Relaxed surfaces of Tb2Rh3Si5 (C2/c)

Miller indices refer to the conventional cell with roughly a = 11.1 Å, b = 11.8 Å, c = 5.7 Å, beta = 118.2°. A slab's termination, or an adsorbate's site, needn't be the most stable one. Unless it was free, the lattice is the bulk crystal's, which may come from another functional.

A (001) slab (12 Rh, 20 Si and 8 Tb atoms), relaxed in RPBE:
40
Lattice="8.1702 0 0 -0.4921 8.1554 0 0 0 24.2232" pbc="T T F"
Rh 1.172 3.588 7.907
Si 5.623 7.915 7.873
Si 7.018 3.965 8.216
Tb 4.315 2.308 8.409
Si 3.309 7.388 8.352
Si 1.449 1.385 8.461
Si 2.961 4.969 8.547
Rh 5.32 5.64 8.488
Tb 0.254 6.667 8.455
Rh 7.275 1.591 8.807
Rh 2.683 0.427 10.294
Si 6.646 5.207 10.459
Tb 1.132 3.542 10.745
Si 2.507 6.271 10.74
Si 0.323 0.626 10.761
Si 6.293 2.738 10.767
Rh 4.28 4.561 10.828
Tb 5.187 7.794 10.919
Si 3.813 2.245 11.352
Rh 0.232 6.475 11.513
Rh 7.446 1.681 12.71
Si 3.866 5.91 12.871
Tb 2.491 0.361 13.304
Rh 3.398 3.594 13.395
Si 5.171 1.884 13.483
Tb 6.546 4.614 13.478
Si 1.385 5.417 13.456
Si 7.355 7.53 13.463
Si 1.033 2.949 13.764
Rh 4.995 7.729 13.929
Rh 0.403 6.564 15.416
Rh 2.358 2.515 15.735
Si 4.718 3.187 15.676
Tb 7.424 1.489 15.768
Tb 3.364 5.847 15.814
Si 6.229 6.771 15.762
Si 4.369 0.767 15.871
Si 0.66 4.191 16.008
Rh 6.506 4.567 16.316
Si 2.055 0.24 16.35

A (001) slab with C added as an adsorbate (1 C, 12 Rh, 20 Si and 8 Tb atoms), relaxed in RPBE with the first 22 atoms held:
41
Lattice="8.1702 0 0 -0.4921 8.1554 0 0 0 24.2232" pbc="T T F"
Si 5.623 7.915 6.623
Rh 1.172 3.588 6.657
Si 7.018 3.965 6.966
Si 3.309 7.388 7.102
Si 1.449 1.385 7.211
Tb 4.315 2.308 7.159
Rh 5.32 5.64 7.238
Tb 0.254 6.667 7.205
Si 2.961 4.969 7.297
Rh 7.275 1.591 7.557
Rh 2.683 0.427 9.044
Si 6.646 5.207 9.209
Si 0.323 0.626 9.511
Si 6.293 2.738 9.517
Tb 1.132 3.542 9.495
Si 2.507 6.271 9.49
Rh 4.28 4.561 9.578
Tb 5.187 7.794 9.669
Si 3.813 2.245 10.102
Rh 0.232 6.475 10.263
Rh 7.446 1.681 11.46
Si 3.866 5.91 11.621
Tb 2.469 0.331 12.021
Rh 3.391 3.594 12.132
Si 5.17 1.871 12.172
Tb 6.558 4.618 12.225
Si 1.411 5.397 12.203
Si 7.334 7.524 12.199
Si 1.043 2.921 12.523
Rh 4.982 7.713 12.726
Rh 0.369 6.547 14.13
Si 4.67 3.282 14.338
Si 4.224 0.84 14.54
Tb 7.366 1.455 14.501
Rh 2.374 2.49 14.509
Tb 3.4 5.967 14.621
Si 6.265 6.674 14.71
Si 0.722 4.202 14.763
Rh 6.556 4.448 15.02
Si 1.928 0.23 15.087
C 5.091 7.95 15.123

A (001) slab with CH3 added as an adsorbate (1 C, 3 H, 12 Rh, 20 Si and 8 Tb atoms), relaxed in RPBE with the first 22 atoms held:
44
Lattice="8.1702 0 0 -0.4921 8.1554 0 0 0 24.2232" pbc="T T F"
Si 5.623 7.915 6.623
Rh 1.172 3.588 6.657
Si 7.018 3.965 6.966
Si 3.309 7.388 7.102
Si 1.449 1.385 7.211
Tb 4.315 2.308 7.159
Rh 5.32 5.64 7.238
Tb 0.254 6.667 7.205
Si 2.961 4.969 7.297
Rh 7.275 1.591 7.557
Rh 2.683 0.427 9.044
Si 6.646 5.207 9.209
Si 0.323 0.626 9.511
Si 6.293 2.738 9.517
Tb 1.132 3.542 9.495
Si 2.507 6.271 9.49
Rh 4.28 4.561 9.578
Tb 5.187 7.794 9.669
Si 3.813 2.245 10.102
Rh 0.232 6.475 10.263
Rh 7.446 1.681 11.46
Si 3.866 5.91 11.621
Tb 2.48 0.346 12.105
Rh 3.402 3.59 12.126
Si 5.159 1.876 12.24
Tb 6.542 4.611 12.216
Si 1.407 5.421 12.191
Si 7.343 7.527 12.206
Si 1.048 2.953 12.504
Rh 4.987 7.724 12.696
Rh 0.419 6.555 14.148
Si 4.728 3.161 14.417
Tb 7.416 1.51 14.471
Rh 2.359 2.493 14.472
Tb 3.389 5.814 14.535
Si 6.263 6.773 14.517
Si 4.373 0.757 14.634
Si 0.668 4.199 14.751
Rh 6.506 4.561 15.056
Si 2.068 0.212 15.297
C 2.061 0.043 17.233
H 1.03 0.178 17.598
H 1.9 7.205 17.572
H 2.697 0.81 17.695

A (001) slab with CH3 added as an adsorbate (1 C, 3 H, 12 Rh, 20 Si and 8 Tb atoms), relaxed in RPBE with the first 22 atoms held:
44
Lattice="8.1702 0 0 -0.4921 8.1554 0 0 0 24.2232" pbc="T T F"
Si 5.623 7.915 6.623
Rh 1.172 3.588 6.657
Si 7.018 3.965 6.966
Si 3.309 7.388 7.102
Si 1.449 1.385 7.211
Tb 4.315 2.308 7.159
Rh 5.32 5.64 7.238
Tb 0.254 6.667 7.205
Si 2.961 4.969 7.297
Rh 7.275 1.591 7.557
Rh 2.683 0.427 9.044
Si 6.646 5.207 9.209
Si 0.323 0.626 9.511
Si 6.293 2.738 9.517
Tb 1.132 3.542 9.495
Si 2.507 6.271 9.49
Rh 4.28 4.561 9.578
Tb 5.187 7.794 9.669
Si 3.813 2.245 10.102
Rh 0.232 6.475 10.263
Rh 7.446 1.681 11.46
Si 3.866 5.91 11.621
Tb 2.463 0.345 12.02
Rh 3.4 3.585 12.142
Si 5.163 1.846 12.193
Tb 6.531 4.625 12.25
Si 1.392 5.411 12.176
Si 7.327 7.526 12.231
Si 1.033 2.948 12.497
Rh 4.995 7.706 12.794
Rh 0.351 6.539 14.122
Si 4.693 3.179 14.405
Si 4.257 0.775 14.524
Tb 7.413 1.519 14.5
Rh 2.329 2.495 14.467
Tb 3.314 5.813 14.529
Si 0.634 4.188 14.731
Si 6.221 6.859 14.838
Rh 6.485 4.561 15.007
Si 1.999 0.195 15.074
C 6.192 7.798 16.607
H 6.977 0.705 16.779
H 5.193 7.714 17.059
H 6.911 7.214 17.2
